Relaxed point defects in LaAlO3 (R-3c)

Each is one defect in a periodic cell, named by the atoms that it adds and removes. Nearby atoms may have rearranged, and its site needn't be the most stable one. Unless it was free, the lattice is the bulk crystal's, which may come from another functional.

O in place of one Al atom (Al15La16O49, charge -2, atomic moments summing to 0.9 μB), loosely relaxed in r2SCAN:
80
Lattice="-5.3682 3.0993 8.7397 -5.3682 -3.0993 -8.7397 0 -6.1987 8.7397" pbc="T T T"
La -5.368 -3.088 -5.681
Al -5.367 -6.203 -4.355
Al -8.013 -1.573 -4.353
Al -2.66 -1.533 -4.32
O -6.592 -2.296 -3.365
O -5.458 -4.747 -3.15
O -3.921 -2.481 -3.23
Al -5.386 -3.123 -2.188
O -5.287 -1.488 -1.154
O -6.825 -3.68 -1.086
La -5.328 -6.311 -1.028
O -4.131 -3.933 -0.999
La -2.775 -1.627 -1.001
La -8.084 -1.468 -1.005
Al -8.048 -4.652 -0.002
O -3.949 -0.685 1.033
O -3.915 -5.607 1.079
O -6.617 -5.312 1.051
La -5.385 -3.111 1.084
O -6.574 -0.947 1.136
O -9.184 -0.715 1.143
O -8.162 -3.16 1.166
O -2.87 -3.191 1.209
O -1.348 -1.035 1.193
O -5.481 -7.69 1.269
Al -5.352 -6.164 2.219
Al -8.025 -1.56 2.231
Al -2.724 -1.578 2.228
La -8.068 -4.642 3.248
O -5.218 -4.575 3.197
O -2.561 0.06 3.214
O -6.784 -6.768 3.336
La -2.648 -4.682 3.273
O -9.515 -2.151 3.289
O -4.167 -2.102 3.288
O -7.888 0.04 3.296
La -5.378 0.038 3.265
O -4.075 -7.018 3.38
O -6.831 -2.438 3.36
O -1.488 -2.442 3.423
Al -5.366 -3.092 4.375
O -9.23 -3.801 5.322
O -3.903 -3.742 5.362
O -3.933 0.564 5.404
O -6.591 0.874 5.447
O -8.107 -6.284 5.543
La -5.357 -6.252 5.472
O -6.563 -4.09 5.459
O -1.2 -4.099 5.49
O -5.544 -1.614 5.536
La -8.095 -1.536 5.457
La -2.634 -1.525 5.475
O -2.837 -6.216 5.555
Al -8.001 -4.622 6.529
Al -2.75 -4.595 6.495
Al -5.377 -0.061 6.521
O -0.964 -6.432 7.411
O -7.892 -2.99 7.532
O -9.377 -5.155 7.569
O -4.154 -5.224 7.632
O -2.566 -3.035 7.565
O -6.788 -5.476 7.743
La -5.391 -3.099 7.693
O -4.124 -0.932 7.674
O -6.823 -0.593 7.673
O -5.011 1.337 7.655
O -1.551 -5.216 7.825
Al -5.368 -6.17 8.76
Al -8.043 -1.562 8.758
La -8.213 -4.753 9.776
O -3.914 -2.514 9.822
O -6.603 -2.228 9.777
La -5.362 0.156 9.791
O -5.483 -4.687 9.914
La -2.624 -4.668 9.912
Al -5.371 -3.087 10.901
O -5.242 -1.505 11.95
O -4.068 -3.942 12.052
O -6.756 -3.707 12.063
La -5.215 -3.11 14.137

La in place of one O atom (Al16La17O47, charge +1, atomic moments summing to 1.5 μB), loosely relaxed in r2SCAN:
80
Lattice="-5.3682 3.0993 8.7397 -5.3682 -3.0993 -8.7397 0 -6.1987 8.7397" pbc="T T T"
La -5.615 -3.1 -5.454
O -5.358 -4.64 -3.282
O -6.641 -2.25 -3.327
O -3.89 -2.32 -3.18
Al -5.344 -3.085 -2.195
O -6.785 -3.829 -1.179
La -8.046 -1.569 -1.151
La -5.395 -6.2 -1.091
O -5.33 -1.535 -1.105
O -4.112 -3.934 -1.009
La -2.684 -1.535 -1.033
Al -2.689 -4.623 0.023
Al -10.712 -0.013 0.018
Al -5.393 -0.018 0.027
O -6.61 -5.437 1.001
O -8.12 -3.332 1.002
O -9.251 -0.804 0.976
O -3.934 -0.732 1.034
O -5.343 -7.782 1.138
La -5.336 -3.152 1.075
O -2.696 -3.112 1.11
O -6.644 -0.978 1.119
O -1.264 -0.871 1.14
O -3.944 -5.458 1.171
Al -8.055 -1.943 1.914
Al -5.356 -6.22 2.212
Al -2.688 -1.581 2.169
O -9.474 -2.269 3.142
O -6.818 -6.92 3.222
O -4.107 -2.292 3.203
La -8.07 -4.721 3.276
O -5.372 -4.652 3.283
La -2.708 -4.581 3.287
O -6.852 -2.443 3.281
La -8.06 0.006 3.263
La -5.136 -0.009 3.284
O -2.688 0.007 3.267
O -4.111 -6.986 3.447
O -1.448 -2.364 3.353
Al -10.722 -3.081 4.346
Al -8.062 -7.722 4.391
Al -5.405 -3.089 4.359
Al -2.694 -7.362 4.647
O -9.314 -3.856 5.377
O -3.963 -3.754 5.425
O -5.44 -1.53 5.433
O -6.648 0.929 5.402
O -8.076 -6.208 5.474
La -5.414 -6.164 5.508
O -6.643 -3.939 5.534
O -1.241 -3.898 5.533
La -2.691 -1.558 5.486
O -3.937 0.704 5.513
O -2.729 -6.016 5.623
La -8.065 -1.692 5.661
Al -8.061 -4.677 6.533
Al -5.395 0.013 6.532
Al -2.689 -4.569 6.614
O -9.485 -5.345 7.577
O -8.05 -3.096 7.642
La -5.353 -3.099 7.647
O -2.645 -3.081 7.622
O -6.806 -0.689 7.612
O -5.345 1.562 7.627
O -6.805 -5.497 7.693
O -4.132 -5.291 7.661
O -4.135 -0.88 7.662
O -1.417 -5.434 7.77
Al -2.69 -1.634 8.687
La -8.063 -4.506 9.63
O -6.636 -2.28 9.744
La -2.69 -4.646 9.815
O -3.962 -2.494 9.848
La -5.409 -0.039 9.792
O -5.451 -4.703 9.896
Al -5.404 -3.12 10.935
O -6.858 -3.731 12.028
O -5.357 -1.525 11.974
O -4.118 -3.9 12.113
La -5.341 -3.055 14.227

La in place of one O atom (Al16La17O47, charge +3, atomic moments summing to 1.6 μB), loosely relaxed in r2SCAN:
80
Lattice="-5.3682 3.0993 8.7397 -5.3682 -3.0993 -8.7397 0 -6.1987 8.7397" pbc="T T T"
La -5.573 -3.111 -5.45
O -3.958 -2.476 -3.491
O -6.697 -2.308 -3.263
O -5.481 -4.709 -3.193
Al -5.348 -3.076 -2.2
La -8.072 -1.572 -1.169
O -5.198 -1.442 -1.229
La -5.42 -6.182 -1.115
O -4.017 -3.839 -1.108
O -6.707 -3.738 -0.988
La -2.696 -1.523 -0.99
Al -2.698 -4.595 -0.004
Al -10.722 -0.012 0.016
Al -5.421 -0.008 0.052
O -6.771 -1.101 0.916
O -4.066 -5.456 0.998
O -1.331 -0.873 1.042
O -6.728 -5.494 1.088
La -5.321 -3.15 1.068
O -2.75 -3.137 1.144
O -9.319 -0.806 1.107
O -4.031 -0.797 1.117
O -5.381 -7.811 1.179
O -8.326 -3.454 1.156
Al -8.082 -1.988 1.908
Al -5.354 -6.21 2.201
Al -2.652 -1.589 2.17
O -5.287 -4.607 3.221
O -6.726 -2.301 3.181
O -2.599 0.03 3.234
La -7.892 0.085 3.15
O -3.935 -6.97 3.296
La -8.063 -4.76 3.289
La -2.697 -4.573 3.273
O -1.312 -2.337 3.254
La -4.969 -0.052 3.347
O -6.685 -6.898 3.363
O -3.966 -2.279 3.354
O -9.307 -2.083 3.361
Al -10.716 -3.093 4.345
Al -8.02 -7.721 4.4
Al -5.392 -3.087 4.356
Al -2.714 -7.344 4.681
O -1.356 -4.008 5.359
O -9.402 -3.873 5.442
O -6.746 -3.947 5.374
O -3.986 0.701 5.435
O -6.749 0.847 5.421
O -8.125 -6.232 5.507
La -5.446 -6.131 5.513
O -4.069 -3.817 5.52
La -2.661 -1.574 5.502
O -5.497 -1.546 5.456
La -8.075 -1.667 5.631
O -2.952 -6.136 5.803
Al -8.067 -4.663 6.504
Al -5.393 0.008 6.538
Al -2.711 -4.58 6.628
O -2.531 -3.016 7.532
O -6.737 -5.422 7.637
O -8 -3.052 7.582
La -5.356 -3.082 7.618
O -4.051 -0.838 7.601
O -5.293 1.59 7.59
O -1.348 -5.39 7.697
O -9.423 -5.333 7.652
O -6.728 -0.678 7.698
O -4.08 -5.172 7.898
Al -2.709 -1.642 8.7
La -8.145 -4.418 9.516
O -4.095 -2.644 9.67
La -2.653 -4.638 9.819
O -6.748 -2.32 9.836
La -5.445 -0.072 9.788
O -5.733 -4.86 10.119
Al -5.419 -3.152 10.946
O -5.202 -1.462 11.881
O -4.015 -3.894 12.027
O -6.752 -3.619 12.26
La -5.323 -3.053 14.246

La in place of one O atom (Al16La17O47, charge +5), loosely relaxed in r2SCAN:
80
Lattice="-5.3682 3.0993 8.7397 -5.3682 -3.0993 -8.7397 0 -6.1987 8.7397" pbc="T T T"
La -5.463 -3.084 -5.481
O -3.894 -2.478 -3.486
O -5.431 -4.658 -3.262
O -6.664 -2.237 -3.247
Al -5.398 -3.102 -2.18
La -8.087 -1.597 -1.227
O -4.068 -3.923 -1.063
O -6.741 -3.843 -1.09
O -5.287 -1.565 -1.072
La -5.475 -6.255 -1.017
La -2.701 -1.52 -1.033
Al -2.712 -4.658 0.113
O -8.337 -3.157 0.837
O -5.489 -7.707 1.033
O -1.341 -0.824 1.016
O -4.076 -5.414 1.109
La -5.337 -3.144 1.059
O -2.74 -3.095 1.085
O -3.981 -0.746 1.08
O -6.751 -5.31 1.179
O -6.8 -0.717 1.261
O -9.392 -0.633 1.259
Al -8.177 -1.828 1.839
Al -2.592 -1.592 2.139
Al -5.366 -6.182 2.213
O -6.742 -2.507 3.039
La -4.766 0.133 3.076
O -3.98 -7.15 3.16
O -1.244 -2.365 3.178
O -6.67 -6.899 3.331
La -8.057 -4.707 3.271
La -2.722 -4.51 3.276
O -3.96 -2.264 3.312
O -2.518 0.018 3.251
O -5.229 -4.673 3.389
O -9.197 -2.092 3.395
La -7.4 -0.371 3.805
Al -7.968 -7.687 4.387
Al -5.412 -3.052 4.353
Al -0.028 -3.107 4.384
Al -2.816 -7.333 4.519
O -5.783 -1.324 5.145
O -8.128 -6.184 5.441
O -2.959 -5.928 5.414
O -1.411 -3.858 5.404
O -4.014 0.76 5.39
La -5.477 -6.075 5.516
O -6.787 -3.862 5.472
La -2.639 -1.569 5.49
O -9.475 -3.887 5.564
O -4.124 -3.583 5.615
O -6.802 1.028 5.605
La -8.31 -1.893 5.957
Al -5.417 -0.004 6.51
Al -8.087 -4.75 6.594
Al -2.729 -4.569 6.567
O -4.089 -0.997 7.396
O -1.346 -5.526 7.538
O -6.741 -5.524 7.629
O -9.407 -5.475 7.672
O -4.042 -5.356 7.681
La -5.358 -3.135 7.692
O -2.546 -3.148 7.715
O -6.741 -0.831 7.677
O -5.233 1.446 7.716
O -8.054 -3.203 7.792
Al -5.376 -6.186 8.727
Al -2.731 -1.59 8.67
Al -5.367 3.065 8.735
La -2.618 -4.586 9.745
O -4.086 -2.364 9.746
La -5.475 -0.094 9.743
La -8.072 -4.602 9.761
O -5.427 -4.648 9.823
O -6.775 -2.304 9.965
Al -5.368 -3.103 10.908
O -3.944 -3.876 11.939
O -6.751 -4.109 12.065
O -5.269 -1.578 12.055
La -5.345 -3.069 14.236

La in place of one O atom (Al16La17O47, charge -1), loosely relaxed in r2SCAN:
80
Lattice="-5.3682 3.0993 8.7397 -5.3682 -3.0993 -8.7397 0 -6.1987 8.7397" pbc="T T T"
La -5.564 -3.098 -5.452
O -5.377 -4.639 -3.283
O -6.684 -2.263 -3.286
O -3.957 -2.248 -3.184
Al -5.353 -3.082 -2.192
La -5.373 -6.201 -1.087
O -6.752 -3.845 -1.146
La -8.051 -1.564 -1.147
O -5.33 -1.537 -1.098
O -4.079 -3.912 -1.04
La -2.69 -1.543 -1.037
Al -2.688 -4.634 0.017
Al -10.72 -0.017 0.015
Al -5.396 -0.016 0.022
O -8.148 -3.318 0.98
O -6.69 -0.976 1.049
O -9.31 -0.847 1.001
O -5.374 -7.768 1.119
O -6.649 -5.427 1.053
O -3.985 -5.436 1.133
La -5.33 -3.143 1.072
O -2.711 -3.107 1.102
O -3.97 -0.752 1.057
O -1.307 -0.849 1.106
Al -8.055 -1.938 1.913
Al -5.357 -6.211 2.21
Al -2.687 -1.571 2.177
O -6.784 -2.465 3.197
O -9.421 -2.343 3.17
O -4.06 -2.314 3.239
O -6.778 -6.921 3.263
La -8.065 -4.71 3.281
O -5.342 -4.655 3.294
La -2.709 -4.593 3.283
O -1.403 -2.374 3.302
La -8.057 0.011 3.272
La -5.181 -0.008 3.28
O -2.675 0.002 3.273
O -4.067 -6.934 3.41
Al -8.062 -7.733 4.384
Al -10.723 -3.09 4.35
Al -5.4 -3.088 4.356
Al -2.7 -7.366 4.645
O -9.355 -3.872 5.423
O -5.443 -1.532 5.434
O -8.087 -6.204 5.466
La -5.409 -6.175 5.496
O -6.677 -3.936 5.485
O -1.278 -3.885 5.499
O -3.999 -3.751 5.471
La -2.687 -1.547 5.466
O -3.976 0.738 5.497
O -6.7 0.945 5.492
O -2.751 -6.001 5.601
La -8.074 -1.656 5.616
Al -8.06 -4.668 6.54
Al -5.398 0.009 6.536
Al -2.69 -4.567 6.615
O -6.765 -5.484 7.649
O -9.45 -5.383 7.602
O -8.026 -3.1 7.647
La -5.375 -3.106 7.647
O -2.616 -3.092 7.636
O -4.1 -0.881 7.618
O -5.332 1.544 7.645
O -1.385 -5.444 7.72
O -4.096 -5.313 7.688
O -6.763 -0.715 7.653
Al -2.691 -1.637 8.685
La -8.071 -4.544 9.678
La -2.688 -4.653 9.831
O -3.999 -2.472 9.817
O -6.671 -2.273 9.803
La -5.412 -0.027 9.802
O -5.444 -4.687 9.874
Al -5.399 -3.12 10.938
O -5.333 -1.538 11.987
O -4.069 -3.886 12.068
O -6.797 -3.734 12.093
La -5.337 -3.059 14.227

La in place of one O atom (Al16La17O47, charge +2, atomic moments summing to 0.8 μB), loosely relaxed in r2SCAN:
80
Lattice="-5.3682 3.0993 8.7397 -5.3682 -3.0993 -8.7397 0 -6.1987 8.7397" pbc="T T T"
La -5.58 -3.108 -5.446
O -3.986 -2.47 -3.455
O -6.71 -2.312 -3.265
O -5.495 -4.718 -3.179
Al -5.35 -3.08 -2.2
La -8.067 -1.567 -1.164
O -5.191 -1.442 -1.24
La -5.415 -6.186 -1.108
O -4.02 -3.848 -1.096
O -6.709 -3.73 -0.985
La -2.688 -1.539 -1.008
Al -2.694 -4.606 0.003
Al -10.725 -0.012 0.015
Al -5.414 -0.012 0.041
O -6.748 -1.103 0.891
O -4.062 -5.463 1.001
O -1.342 -0.874 1.036
O -6.729 -5.495 1.083
La -5.323 -3.153 1.068
O -2.752 -3.141 1.15
O -9.338 -0.832 1.07
O -4.027 -0.801 1.103
O -5.388 -7.816 1.185
O -8.306 -3.432 1.161
Al -8.066 -1.95 1.914
Al -5.356 -6.209 2.201
Al -2.662 -1.584 2.17
O -5.291 -4.605 3.216
O -6.715 -2.33 3.181
O -2.611 0.039 3.22
La -7.943 0.061 3.183
O -3.959 -6.932 3.311
La -8.054 -4.736 3.293
La -2.696 -4.576 3.276
O -1.325 -2.334 3.261
La -5.016 -0.052 3.345
O -6.699 -6.891 3.36
O -3.97 -2.276 3.356
O -9.337 -2.111 3.367
Al -10.716 -3.089 4.348
Al -8.033 -7.723 4.394
Al -5.393 -3.09 4.354
Al -2.7 -7.363 4.65
O -6.738 -3.957 5.385
O -1.353 -4.015 5.357
O -9.401 -3.879 5.448
O -3.987 0.696 5.435
O -6.736 0.855 5.446
O -8.126 -6.235 5.512
La -5.431 -6.147 5.494
O -4.067 -3.827 5.513
O -5.487 -1.56 5.476
La -2.662 -1.572 5.494
La -8.079 -1.66 5.627
O -2.93 -6.148 5.787
Al -8.064 -4.665 6.514
Al -5.394 0.011 6.54
Al -2.709 -4.585 6.62
O -2.537 -3.01 7.524
O -6.728 -5.425 7.629
O -7.983 -3.056 7.587
La -5.355 -3.085 7.626
O -4.052 -0.828 7.61
O -5.296 1.595 7.584
O -1.351 -5.386 7.699
O -9.424 -5.332 7.655
O -6.723 -0.682 7.708
O -4.072 -5.178 7.883
Al -2.708 -1.633 8.703
La -8.144 -4.443 9.547
O -4.085 -2.629 9.672
La -2.654 -4.64 9.82
O -6.738 -2.315 9.835
La -5.437 -0.047 9.796
O -5.688 -4.836 10.084
Al -5.413 -3.14 10.947
O -5.192 -1.449 11.873
O -4.015 -3.879 12.028
O -6.734 -3.595 12.252
La -5.327 -3.055 14.243

La in place of one O atom (Al16La17O47, charge +4, atomic moments summing to 0.8 μB), loosely relaxed in r2SCAN:
80
Lattice="-5.3682 3.0993 8.7397 -5.3682 -3.0993 -8.7397 0 -6.1987 8.7397" pbc="T T T"
La -5.489 -3.095 -5.468
O -3.949 -2.464 -3.451
O -5.467 -4.659 -3.261
O -6.692 -2.247 -3.231
Al -5.378 -3.095 -2.187
La -8.072 -1.597 -1.197
O -4.063 -3.934 -1.073
O -6.735 -3.807 -1.056
O -5.224 -1.536 -1.121
La -5.431 -6.236 -1.037
La -2.695 -1.521 -1.019
Al -5.387 -0.009 0.003
Al -2.713 -4.659 0.077
O -8.412 -3.217 0.86
O -1.332 -0.829 1.036
O -5.502 -7.719 1.051
O -4.062 -5.447 1.094
La -5.334 -3.142 1.051
O -2.755 -3.104 1.084
O -6.797 -0.896 1.067
O -3.988 -0.748 1.106
O -6.75 -5.319 1.196
O -9.355 -0.626 1.323
Al -8.158 -1.907 1.864
Al -2.61 -1.599 2.145
Al -5.352 -6.198 2.213
O -6.746 -2.526 3.014
O -3.921 -7.201 3.171
O -1.268 -2.372 3.185
La -4.8 0.092 3.153
La -8.054 -4.708 3.275
La -2.699 -4.544 3.28
O -3.967 -2.271 3.313
O -2.516 0.01 3.266
O -6.642 -6.92 3.352
O -5.192 -4.688 3.38
O -9.25 -2.17 3.395
La -7.549 -0.214 3.564
Al -5.425 -3.031 4.343
Al -7.978 -7.686 4.396
Al -0.007 -3.102 4.372
Al -2.784 -7.333 4.604
O -5.792 -1.298 5.112
O -8.135 -6.177 5.448
O -6.785 -3.871 5.435
O -1.413 -3.896 5.377
O -4.025 0.776 5.395
La -5.482 -6.088 5.516
O -3.036 -5.932 5.478
La -2.636 -1.578 5.496
O -9.477 -3.877 5.582
O -4.133 -3.568 5.627
O -6.82 1.053 5.627
La -8.24 -1.813 5.845
Al -5.431 0.002 6.489
Al -8.085 -4.716 6.585
Al -2.726 -4.563 6.586
O -4.088 -1.007 7.38
O -1.336 -5.532 7.544
O -6.714 -5.498 7.601
O -9.382 -5.46 7.703
O -8.019 -3.168 7.744
La -5.374 -3.132 7.687
O -2.492 -3.128 7.69
O -6.734 -0.801 7.675
O -5.201 1.457 7.733
O -4.034 -5.294 7.763
Al -2.729 -1.61 8.67
Al -5.356 3.07 8.752
La -8.071 -4.577 9.72
O -4.09 -2.457 9.71
La -2.626 -4.59 9.756
La -5.487 -0.092 9.758
O -5.522 -4.706 9.9
O -6.76 -2.287 9.94
Al -5.382 -3.112 10.936
O -3.931 -3.894 11.936
O -5.217 -1.546 12.017
O -6.715 -3.884 12.172
La -5.34 -3.058 14.239

Al in place of one O atom (Al17La16O47, charge +1), loosely relaxed in r2SCAN:
80
Lattice="-5.3682 3.0993 8.7397 -5.3682 -3.0993 -8.7397 0 -6.1987 8.7397" pbc="T T T"
La -5.686 -3.177 -5.403
O -5.384 -4.594 -3.393
O -3.91 -2.263 -3.177
O -6.689 -2.233 -3.219
Al -5.335 -3.101 -2.189
La -5.376 -6.185 -1.119
O -4.052 -3.991 -1.136
O -6.707 -3.916 -1.15
La -8.016 -1.548 -1.117
O -5.282 -1.603 -1.018
La -2.685 -1.534 -1.032
Al -5.35 -9.262 0.032
Al -5.37 -0.017 0.027
O -8.217 -3.077 0.837
O -5.525 -7.653 0.957
O -2.769 -3.047 1.017
O -3.984 -5.456 1.102
La -5.324 -3.139 1.064
O -6.66 -0.935 1.128
O -1.316 -0.777 1.138
O -3.994 -0.659 1.14
O -6.685 -5.259 1.204
O -9.233 -0.456 1.409
Al -7.999 -1.895 2.107
Al -5.365 -6.248 2.17
Al -2.738 -1.572 2.186
Al -8.441 0.22 2.954
O -3.944 -7.437 3.15
O -6.724 -2.66 3.145
O -9.395 -2.552 3.135
O -4.075 -2.373 3.231
O -1.384 -2.435 3.23
O -6.72 -7.021 3.266
La -8.071 -4.75 3.291
La -2.652 -4.615 3.268
La -5.377 0.043 3.252
O -5.139 -4.865 3.431
O -2.721 -0.086 3.389
Al -5.365 -3.131 4.362
Al -2.719 1.543 4.392
Al -2.555 -7.516 4.592
O -5.552 -1.442 5.307
O -8.121 -6.159 5.402
O -2.903 -5.999 5.393
La -8.089 -1.559 5.446
La -5.385 -6.213 5.506
O -6.663 -3.931 5.456
O -1.314 -3.854 5.494
O -9.373 -3.785 5.521
La -2.718 -1.56 5.478
O -4.004 0.796 5.525
O -4.011 -3.644 5.59
O -6.632 1.06 5.645
Al -8.03 -4.64 6.518
Al -2.683 -4.618 6.581
Al -5.356 0.023 6.57
O -4.049 -0.996 7.502
O -1.347 -5.603 7.551
O -6.72 -5.53 7.605
O -7.915 -3.076 7.62
La -5.344 -3.084 7.617
O -6.717 -0.702 7.64
O -9.376 -5.387 7.66
O -4.052 -5.374 7.677
O -2.529 -3.191 7.771
O -5.125 1.485 7.882
Al -2.678 -1.588 8.713
Al -8.038 -1.503 8.704
La -7.961 -4.444 9.595
O -5.496 -4.622 9.826
La -2.704 -4.646 9.825
O -4.012 -2.365 9.831
La -5.392 -0.042 9.844
O -6.686 -2.207 9.863
Al -5.368 -3.086 10.955
O -4.027 -3.977 11.965
O -5.277 -1.605 12.09
O -6.69 -3.66 12.166
Al -5.347 -0.027 13.089
La -5.301 -3.036 14.228

Al in place of one O atom (Al17La16O47, charge +3), loosely relaxed in r2SCAN:
80
Lattice="-5.3682 3.0993 8.7397 -5.3682 -3.0993 -8.7397 0 -6.1987 8.7397" pbc="T T T"
La -5.932 -3.108 -5.473
Al -5.365 -6.151 -4.346
O -3.922 -2.635 -3.656
O -6.734 -2.265 -3.265
O -5.623 -4.683 -3.244
Al -5.365 -3.15 -2.231
O -5.127 -1.543 -1.266
O -4.002 -3.967 -1.192
La -8.024 -1.577 -1.158
La -5.372 -6.203 -1.101
O -6.698 -3.746 -1.001
La -2.66 -1.532 -1.048
Al -5.364 -9.255 0.03
Al -5.348 -0.032 -0.035
O -6.677 -0.989 0.917
O -5.621 -7.72 1.038
O -4.012 -5.537 1.024
La -5.299 -3.176 1.029
O -8.344 -3.144 1.054
O -2.797 -3.126 1.065
O -4.049 -0.763 1.092
O -1.37 -0.838 1.063
O -6.71 -5.294 1.185
O -9.291 -0.459 1.465
Al -7.889 -1.765 2.029
Al -5.364 -6.255 2.146
Al -2.776 -1.609 2.138
O -3.917 -7.43 3.097
O -6.664 -2.558 3.113
O -1.356 -2.365 3.209
O -6.723 -6.944 3.328
O -5.123 -4.813 3.341
La -8.023 -4.716 3.265
La -2.661 -4.594 3.269
O -4.031 -2.327 3.296
Al -8.768 0.002 3.274
La -5.331 -0.007 3.264
O -2.79 -0.006 3.271
O -9.284 -1.858 3.448
Al -5.348 -3.14 4.344
Al -2.512 -7.535 4.513
O -6.696 -3.958 5.385
O -1.344 -4.011 5.351
O -5.519 -1.499 5.379
O -4.047 0.759 5.449
O -8.164 -6.176 5.47
La -5.42 -6.179 5.471
O -2.979 -6.159 5.483
O -9.379 -3.763 5.518
La -2.759 -1.59 5.502
O -4.029 -3.737 5.562
La -7.951 -1.643 5.592
O -6.67 0.995 5.631
Al -8.03 -4.648 6.549
Al -2.682 -4.647 6.552
Al -5.346 0.029 6.577
O -1.33 -5.563 7.538
O -4.011 -0.913 7.53
O -6.68 -5.509 7.576
O -7.866 -3.102 7.643
La -5.322 -3.104 7.639
O -2.472 -3.105 7.64
O -9.366 -5.338 7.733
O -4.011 -5.294 7.748
O -6.679 -0.694 7.706
O -5.118 1.534 7.817
Al -8.031 -1.555 8.731
Al -2.682 -1.56 8.726
La -7.952 -4.557 9.693
O -4.028 -2.467 9.719
La -2.758 -4.615 9.779
La -5.421 -0.025 9.81
O -5.52 -4.702 9.898
O -6.693 -2.242 9.896
Al -5.346 -3.062 10.937
O -5.11 -1.387 11.936
O -4.031 -3.882 11.982
O -6.657 -3.636 12.174
Al -2.774 -4.598 13.138
La -5.293 -3.026 14.251

Al in place of one O atom (Al17La16O47, charge +5), relaxed in r2SCAN:
80
Lattice="-5.3682 3.0993 8.7397 -5.3682 -3.0993 -8.7397 0 -6.1987 8.7397" pbc="T T T"
La -6.015 -3.166 -5.4
O -3.74 -2.642 -3.819
O -5.583 -4.648 -3.306
O -6.713 -2.258 -3.238
Al -5.451 -3.185 -2.151
O -4.013 -3.942 -1.219
O -5.184 -1.573 -1.205
La -5.396 -6.217 -1.083
La -8.055 -1.561 -1.149
O -6.727 -3.805 -1.001
La -2.667 -1.526 -1.023
Al -5.383 -9.241 0.029
Al -5.343 -0.021 -0.012
O -5.601 -7.694 1.016
O -4.045 -5.489 1.012
La -5.287 -3.186 1.042
O -8.341 -3.121 1.009
O -2.783 -3.121 1.041
O -6.692 -0.833 1.072
O -4.045 -0.775 1.12
O -1.366 -0.819 1.098
O -6.742 -5.291 1.207
O -9.227 -0.394 1.437
Al -7.863 -1.807 1.997
Al -5.401 -6.237 2.122
Al -2.762 -1.646 2.129
O -3.75 -7.431 3.013
O -6.608 -2.538 3.077
O -1.311 -2.392 3.197
Al -8.96 0.089 3.155
O -6.689 -6.989 3.337
La -8.031 -4.73 3.274
La -2.686 -4.62 3.251
O -3.982 -2.393 3.295
La -5.22 0.001 3.269
O -2.822 -0.047 3.326
O -5.13 -4.845 3.355
O -8.991 -1.676 3.424
Al -5.349 -3.139 4.343
Al -2.508 -7.496 4.547
Al -0.102 -3.134 4.464
O -5.489 -1.476 5.341
O -1.396 -3.995 5.396
O -6.719 -3.928 5.378
O -8.154 -6.153 5.455
La -5.442 -6.142 5.507
O -2.977 -6.126 5.459
O -9.407 -3.747 5.5
La -2.798 -1.623 5.541
O -4.031 0.803 5.484
O -4.066 -3.746 5.587
La -7.956 -1.646 5.629
O -6.672 0.957 5.597
Al -8.048 -4.638 6.524
Al -2.707 -4.655 6.572
Al -5.351 0.024 6.571
O -1.343 -5.572 7.542
O -4.028 -0.917 7.529
O -6.695 -5.505 7.582
O -7.909 -3.096 7.635
La -5.311 -3.107 7.646
O -9.385 -5.351 7.69
O -4.014 -5.353 7.734
O -2.516 -3.129 7.678
O -6.681 -0.721 7.694
O -5.148 1.531 7.832
Al -2.704 -1.569 8.736
Al -8.048 -1.541 8.721
La -7.92 -4.503 9.593
O -4.05 -2.414 9.75
La -2.749 -4.604 9.769
La -5.443 -0.068 9.787
O -5.462 -4.668 9.854
O -6.724 -2.261 9.913
Al -5.338 -3.086 10.935
O -3.993 -3.895 11.971
O -5.158 -1.431 11.992
O -6.621 -3.829 12.133
Al -2.757 -4.571 13.165
La -5.29 -3.05 14.269

Al in place of one O atom (Al17La16O47, charge -1), loosely relaxed in r2SCAN:
80
Lattice="-5.3682 3.0993 8.7397 -5.3682 -3.0993 -8.7397 0 -6.1987 8.7397" pbc="T T T"
La -5.615 -3.025 -5.418
O -5.361 -4.546 -3.431
O -6.782 -2.251 -3.184
O -4.084 -2.039 -3.116
Al -5.356 -3.079 -2.204
O -6.665 -3.988 -1.151
O -3.993 -3.941 -1.196
La -5.369 -6.19 -1.117
La -8.032 -1.519 -1.113
La -2.697 -1.527 -1.089
O -5.336 -1.639 -0.99
Al -5.353 -9.258 0.05
Al -5.382 -0.029 0.002
O -8.221 -3.067 0.783
O -5.517 -7.621 0.966
O -4.026 -5.374 1.05
La -5.257 -3.15 0.998
O -2.716 -3.02 0.976
O -6.672 -0.927 1.006
O -1.356 -0.7 1.119
O -6.719 -5.279 1.218
O -4.023 -0.684 1.161
O -9.31 -0.478 1.474
Al -7.833 -1.993 2.11
Al -5.365 -6.182 2.194
Al -2.702 -1.554 2.182
O -6.565 -2.881 2.964
Al -8.302 -0.092 3.073
O -4.03 -7.031 3.156
O -9.303 -2.657 3.162
O -1.304 -2.394 3.174
La -5.438 0.008 3.214
O -6.745 -7.003 3.293
La -8.07 -4.778 3.315
La -2.667 -4.644 3.257
O -3.974 -2.421 3.258
O -2.721 -0.083 3.401
O -5.147 -4.825 3.478
Al -5.353 -3.157 4.335
Al -10.714 -3.104 4.343
Al -2.761 1.539 4.396
Al -2.715 -7.55 4.464
O -5.534 -1.465 5.248
O -8.16 -6.157 5.413
O -2.796 -5.991 5.372
O -6.745 -3.877 5.427
La -8.094 -1.584 5.415
La -2.711 -1.555 5.435
La -5.379 -6.186 5.483
O -1.372 -3.758 5.48
O -4.098 0.84 5.486
O -9.452 -3.811 5.586
O -4.064 -3.684 5.635
O -6.743 0.987 5.633
Al -5.38 -0.001 6.537
Al -8.056 -4.642 6.552
Al -2.687 -4.612 6.576
O -4.014 -0.99 7.438
O -1.3 -5.554 7.525
O -6.69 -5.501 7.561
La -5.384 -3.087 7.627
O -6.661 -0.785 7.633
O -4.011 -5.455 7.672
O -9.346 -5.442 7.715
O -7.946 -3.118 7.677
O -2.565 -3.219 7.805
O -5.18 1.472 7.88
Al -2.681 -1.592 8.7
Al -8.022 -1.515 8.686
La -8.039 -4.488 9.749
La -2.715 -4.656 9.841
O -5.489 -4.611 9.782
O -4.059 -2.313 9.815
O -6.717 -2.209 9.888
La -5.368 -0.009 9.862
Al -5.384 -3.082 10.943
O -4.02 -3.954 11.928
O -6.679 -3.705 12.124
O -5.329 -1.617 12.122
La -5.383 -3.079 14.196
